Relaxed structures: amorphous Fe73B12Cr9Al6

A learned potential made each cell by melting and quenching, and DFT then relaxed it at 0 K.

A cell of the glass, with its volume free (6 Al, 12 B, 9 Cr and 73 Fe atoms), relaxed in r2SCAN:
100
Lattice="10.4227 0 0 0 10.4227 0 0 0 10.4227" pbc="T T T"
Fe 7.829 1.983 0.207
Fe 2.909 5.421 0.243
Fe 6.779 8.273 0.348
Cr 3.744 3.333 0.416
Fe 4.909 6.815 0.383
Fe 2.281 7.66 0.502
Fe 8.855 9.957 0.483
Fe 1.613 9.922 0.785
B 9.369 5.69 1.132
Fe 0.329 1.463 1.155
Fe 7.235 6.108 1.284
Fe 3.487 1.088 1.497
Fe 6.212 10.28 1.52
Fe 10.244 7.664 1.551
Fe 9.816 3.645 1.732
Cr 7.454 3.821 1.894
Fe 5.745 2.171 2.04
Fe 3.745 9.046 1.963
Cr 5.177 4.929 2.068
Fe 1.043 5.61 2.086
Fe 8.241 1.176 2.405
Fe 1.903 3.089 2.374
Fe 8.14 8.529 2.414
Al 3.361 6.559 2.511
B 4.084 3.264 2.606
Fe 10.172 9.969 2.611
Al 5.789 7.762 2.76
Fe 1.702 8.413 3.035
Fe 2.002 0.526 3.218
Fe 8.912 5.746 3.168
B 6.833 5.407 3.393
Fe 10.327 1.919 3.591
Cr 4.769 10.327 3.565
B 6.762 1.717 3.938
Fe 8.367 3.386 3.995
Fe 5.796 3.543 4.046
Fe 10.059 7.644 4.014
Fe 3.869 1.968 4.083
Fe 0.335 4.351 4.075
Fe 6.962 9.898 4.072
Fe 3.133 4.397 4.173
B 8.926 9.308 4.198
Fe 5.061 5.936 4.398
Fe 1.697 6.317 4.383
Fe 3.726 8.09 4.519
Fe 7.457 7.447 4.775
Fe 0.473 10.036 4.902
Cr 8.57 0.909 4.978
Fe 1.757 2.366 5.021
Fe 7.362 5.074 5.469
Fe 3.205 10.297 5.498
B 0.19 1.448 5.726
Cr 5.521 1.289 5.819
Fe 9.658 5.896 5.816
Fe 5.547 9.028 5.79
Fe 9.745 3.292 6.032
Cr 1.362 8.07 6.074
Fe 9.128 8.689 6.148
Fe 7.371 2.745 6.18
Fe 3.4 6.274 6.157
Al 4.839 4.145 6.254
Al 1.559 4.648 6.252
Fe 5.824 6.609 6.636
Fe 3.252 2.143 6.789
B 7.222 8.253 6.88
Fe 1.587 0.346 7.052
Cr 9.405 0.721 7.127
Fe 7.097 10.336 7.084
B 8.516 4.482 7.23
Cr 3.835 8.285 7.252
Fe 8.045 6.533 7.693
Al 0.871 2.52 7.779
Fe 10.356 7.23 7.835
B 0.147 9.386 7.762
Fe 4.608 0.262 7.921
Fe 6.627 4.551 7.993
Fe 10.366 4.822 8.128
Fe 6.689 1.984 8.331
Fe 2.145 6.596 8.351
Fe 8.941 2.76 8.5
Fe 4.642 3.066 8.474
Fe 2.549 4.234 8.513
Fe 5.886 8.112 8.538
Fe 8.572 9.049 8.5
Fe 4.543 5.781 8.554
Fe 2.175 9.165 8.707
B 8.361 0.713 8.966
Fe 0.086 0.531 9.299
Al 2.654 1.262 9.373
B 3.693 7.621 9.37
Fe 6.617 10.261 9.533
B 6.681 6.161 9.574
Fe 0.231 8.467 9.761
Fe 8.461 4.65 9.852
Fe 8.705 7.108 10.048
Fe 0.481 5.921 10.131
Fe 4.197 9.553 10.112
Fe 5.168 1.487 10.216
Fe 0.932 3.47 10.272
Fe 6.045 4.142 10.27

A cell of the glass, with its volume free (6 Al, 12 B, 9 Cr and 73 Fe atoms), relaxed in r2SCAN:
100
Lattice="10.4457 0 0 0 10.4457 0 0 0 10.4457" pbc="T T T"
B 8.019 5.757 0.003
Fe 9.015 7.575 0.08
Cr 5.919 0.386 0.318
Fe 1.357 4.689 0.257
Fe 1.03 7.901 0.419
Cr 9.897 10.082 0.489
Fe 1.106 1.676 0.593
Fe 5.227 2.705 0.595
Fe 5.157 6.888 0.585
Al 7.303 8.853 1.077
Fe 7.655 4.038 1.181
Fe 3.603 0.834 1.284
Fe 7.697 1.579 1.33
Cr 3.389 8.525 1.35
Cr 10.074 6.014 1.507
Fe 2.862 6.079 1.633
Fe 10.269 3.45 1.812
Fe 2.84 3.626 1.791
Fe 7.278 6.397 1.795
Fe 5.194 4.742 1.876
Fe 1.35 9.94 1.868
Fe 9.622 8.543 2.4
Fe 9.893 1.115 2.469
B 6.28 2.983 2.454
Fe 5.455 9.106 2.664
Fe 5.894 0.914 2.764
Fe 1.799 1.704 2.87
Fe 4.832 6.8 3.041
Fe 8.024 10.198 3.094
Fe 4.282 2.519 3.25
Al 1.733 7.788 3.177
Fe 8.268 2.722 3.282
Fe 1.244 5.034 3.375
Fe 3.163 10.104 3.409
Fe 8.977 5.004 3.491
Fe 6.521 4.676 3.922
Fe 7.087 7.484 3.925
B 2.468 3.311 4.078
Fe 3.654 5.017 4.072
Fe 0.487 10.281 4.144
Fe 10.108 7.011 4.182
Fe 0.213 2.921 4.322
Cr 6.482 2.259 4.681
Fe 4.599 8.476 4.796
Fe 4.596 0.545 5.022
Fe 8.76 8.755 5.043
Fe 6.659 9.966 5.025
Fe 8.824 1.04 5.133
B 10.357 5.124 5.142
Fe 2.381 1.47 5.172
Fe 2.018 6.5 5.364
Fe 2.168 9.062 5.374
Fe 5.395 6.094 5.538
Fe 8.683 3.601 5.598
Fe 4.237 3.155 5.663
Fe 8.296 6.054 5.733
Fe 1.753 4.092 5.946
Fe 0.285 1.83 6.504
Cr 6.643 7.921 6.465
Al 10.391 9.757 6.55
Fe 6.414 3.947 6.577
Fe 10.406 7.169 6.622
B 4.111 1.372 6.825
Fe 6.209 1.512 6.905
Al 3.667 7.661 6.919
Fe 3.762 5.216 7.024
B 8.637 8.256 7.092
Cr 2.43 0.034 7.247
Fe 5.138 9.736 7.176
Fe 7.986 10.328 7.191
Fe 10.202 4.812 7.252
B 6.756 5.796 7.252
B 1.764 6.258 7.456
Fe 2.495 2.416 7.565
B 8.103 4.619 7.561
Fe 8.719 2.425 7.739
Fe 1.494 8.389 8.051
Al 4.763 3.201 8.234
Cr 8.289 6.595 8.378
Fe 2.158 4.616 8.542
Fe 5.465 6.878 8.543
B 3.494 9.144 8.528
B 6.325 0.224 8.596
Fe 0.283 0.642 8.701
Fe 0.538 3.031 8.801
Fe 7.13 8.761 8.847
Fe 9.748 8.791 8.751
Fe 4.276 0.808 8.882
Fe 0.379 6.373 9.093
Fe 6.891 2.364 9.284
Fe 6.537 4.823 9.269
Fe 3.015 7.132 9.447
Fe 8.208 0.303 9.563
Fe 9.242 4.498 9.551
Cr 2.846 2.497 9.937
Fe 4.861 9.011 9.946
Fe 2.219 9.98 9.964
Al 4.026 4.91 10.109
B 6.982 7.069 10.061
Fe 9.314 2.24 10.312

A cell of the glass, with its volume free (6 Al, 12 B, 9 Cr and 73 Fe atoms), relaxed in r2SCAN:
100
Lattice="10.4726 0 0 0 10.4726 0 0 0 10.4726" pbc="T T T"
Fe 6.908 3.137 0.08
Fe 2.929 3.486 0.175
Cr 5.422 6.999 0.281
Fe 2.674 8.076 0.479
B 9.015 3.718 0.625
Fe 5.006 4.509 0.648
Fe 9.86 5.77 0.799
Fe 8.147 0.616 0.938
Cr 8.837 8.683 1.11
Fe 3.266 10.369 1.087
Fe 0.737 9.957 1.207
Fe 7.342 5.22 1.313
Fe 3.032 5.897 1.404
B 6.545 1.684 1.486
Fe 4.537 1.995 1.482
Cr 10.188 2.022 1.543
Fe 1.023 4.097 1.525
Fe 6.153 9.745 1.482
B 8.046 2.673 1.748
Fe 0.955 7.242 1.98
B 9.547 0.095 2.268
Fe 4.397 8.196 2.281
Fe 2.208 1.533 2.535
Fe 6.942 7.457 2.519
Fe 9.203 4.228 2.638
Fe 5.187 5.793 2.607
Fe 6.181 3.433 2.773
Cr 3.152 4.038 2.86
B 10.306 9.009 2.87
Fe 2.03 9.058 3.101
Fe 9.321 6.88 3.259
Cr 8.261 9.43 3.282
Fe 4.274 10.463 3.269
Fe 6.5 1.054 3.43
Fe 8.744 1.993 3.683
Fe 0.935 5.321 3.69
Fe 3.047 6.624 3.8
Fe 0.269 0.506 3.857
Fe 0.652 2.978 3.956
Fe 7.213 5.333 4.008
B 0.946 7.342 4.191
Fe 6.1 9.252 4.154
Cr 4.244 2.183 4.293
B 3.825 8.568 4.259
Fe 5.466 7.096 4.614
Fe 4.85 4.627 4.67
Fe 2.539 0.11 4.892
Cr 9.35 4.58 4.86
Fe 10.097 8.824 4.934
Fe 7.892 7.392 5.241
Fe 8.19 0.222 5.332
Al 6.964 2.99 5.29
B 1.7 6.259 5.421
Fe 2.668 4.418 5.594
Fe 5.665 0.785 5.746
Cr 2.03 8.386 5.745
Fe 1.737 2.233 5.927
Fe 10.201 6.708 6.036
Fe 4.43 9.251 6.025
Fe 9.447 2.365 6.161
Fe 3.78 6.652 6.164
Al 0.313 0.173 6.368
Al 6.133 5.49 6.547
Fe 6.684 9.063 6.62
Al 4.447 2.913 6.788
Fe 0.489 4.269 6.865
Fe 8.44 4.825 6.934
Fe 8.923 9.045 7.104
Fe 2.775 0.44 7.225
Fe 1.899 6.184 7.513
Al 7.744 0.692 7.798
Fe 7.848 6.98 7.811
Fe 0.6 8.566 7.751
Fe 7.036 3.079 7.917
Fe 5.16 0.006 7.955
B 9.416 3.309 8.035
Fe 3.128 8.662 7.975
Cr 5.382 7.599 8.064
Fe 0.517 1.788 8.19
Fe 2.405 3.38 8.236
Fe 4.039 5.209 8.33
Fe 10.117 6.33 8.592
B 9.127 8.237 8.992
Fe 6.376 5.245 9.066
B 1.796 7.594 9.103
Fe 4.968 3.092 9.189
B 3.493 7.016 9.257
Fe 8.561 4.671 9.367
Fe 7.194 9.192 9.394
Al 3.577 1.19 9.47
Fe 1.783 9.885 9.471
Fe 9.706 10.23 9.463
Fe 8.897 2.085 9.598
Fe 0.294 3.803 9.694
Fe 1.769 5.687 9.943
Fe 4.609 9.186 9.924
Fe 6.106 0.914 9.974
Fe 7.985 6.944 10.243
Fe 0.212 7.958 10.269
Fe 1.386 1.653 10.459

A cell of the glass, with its volume free (6 Al, 12 B, 9 Cr and 73 Fe atoms), relaxed in r2SCAN:
100
Lattice="10.4482 0 0 0 10.4482 0 0 0 10.4482" pbc="T T T"
Fe 9.448 3.897 0.01
Fe 1.433 0.084 0.189
B 9.048 7.264 0.226
Fe 4.324 7.318 0.297
Fe 5.617 5.367 0.372
Fe 0.215 8.479 0.406
Al 3.874 0.938 0.593
Cr 0.267 2.117 0.641
Fe 5.443 2.945 0.819
Fe 2.553 2.988 0.975
Fe 3.09 9.146 1.031
Fe 7.606 4.262 1.315
Fe 8.118 1.927 1.367
Fe 1.878 6.929 1.367
B 7.786 10.289 1.405
Fe 0.981 4.57 1.54
Fe 7.216 6.793 1.479
Fe 9.56 5.962 1.8
Fe 8.787 8.627 1.946
Cr 5.89 8.897 1.87
Fe 3.46 5.188 1.963
B 5.103 6.674 2.018
Fe 9.816 0.504 2.348
Fe 5.723 0.893 2.305
Fe 1.845 1.125 2.428
Al 1.07 9.075 2.533
Cr 5.719 4.68 2.704
Fe 9.533 3.305 2.821
Fe 4.107 2.659 2.985
Fe 3.623 7.694 2.999
Cr 3.641 10.19 3.257
Fe 6.981 2.705 3.356
Fe 7.498 0.042 3.476
Fe 7.961 5.267 3.496
Cr 1.839 3.577 3.591
Fe 1.692 6.359 3.729
Fe 9.965 7.439 3.805
B 8.751 1.647 4.025
Fe 5.737 6.773 3.993
Fe 7.671 8.133 4.066
Fe 3.858 5.253 4.287
Fe 0.33 1.721 4.399
Fe 10.275 4.966 4.535
Fe 9.519 9.924 4.511
Fe 5.527 9.27 4.649
Fe 2.59 1.343 4.831
Fe 5.032 1.31 4.902
Al 1.415 9.303 4.992
Fe 6.09 4.24 5.084
Fe 8.606 3.511 5.442
Fe 7.19 1.318 5.507
Al 3.354 7.409 5.508
Fe 3.618 3.281 5.566
Fe 8.321 6.188 5.553
B 9.047 8.165 5.681
Cr 1.924 5.065 5.921
Fe 3.565 9.918 5.995
Fe 0.353 7.134 6.118
Cr 6.103 7.393 6.313
Fe 7.582 9.533 6.256
Al 9.405 1.257 6.398
Fe 0.803 3.011 6.645
Fe 4.57 5.441 6.763
Fe 1.436 0.597 6.851
B 3.65 1.451 6.889
Fe 5.573 2.799 6.971
B 7.565 2.54 7.141
Fe 5.462 0.021 7.159
Fe 9.931 9.443 7.165
Fe 1.849 8.626 7.286
Al 7.232 4.867 7.422
Fe 9.924 5.297 7.439
Fe 8.227 7.473 7.605
Fe 3.149 3.613 7.824
Cr 4.306 8.035 7.759
Fe 2.084 6.191 7.917
Fe 9.171 3.143 8.114
B 6.532 8.825 8.065
Fe 7.65 0.646 8.219
Fe 3.189 10.211 8.591
Fe 10.375 1.193 8.656
Fe 10.314 7.688 8.653
Fe 4.873 1.649 8.867
Fe 5.13 4.344 8.855
B 4.062 6.261 8.86
Fe 6.136 6.853 8.945
B 0.817 9.677 8.887
Cr 2.211 1.822 8.962
Fe 0.987 3.877 9.112
Fe 7.093 3.113 9.437
Fe 2.264 7.917 9.562
Fe 5.201 9.426 9.614
Fe 8.149 5.759 9.666
B 8.729 1.877 9.788
B 3.812 3.164 9.868
Fe 7.617 8.628 9.971
Fe 2.887 5.113 10.115
Fe 0.409 5.978 10.063
Fe 9.275 10.388 10.319
Fe 6.583 0.71 10.428
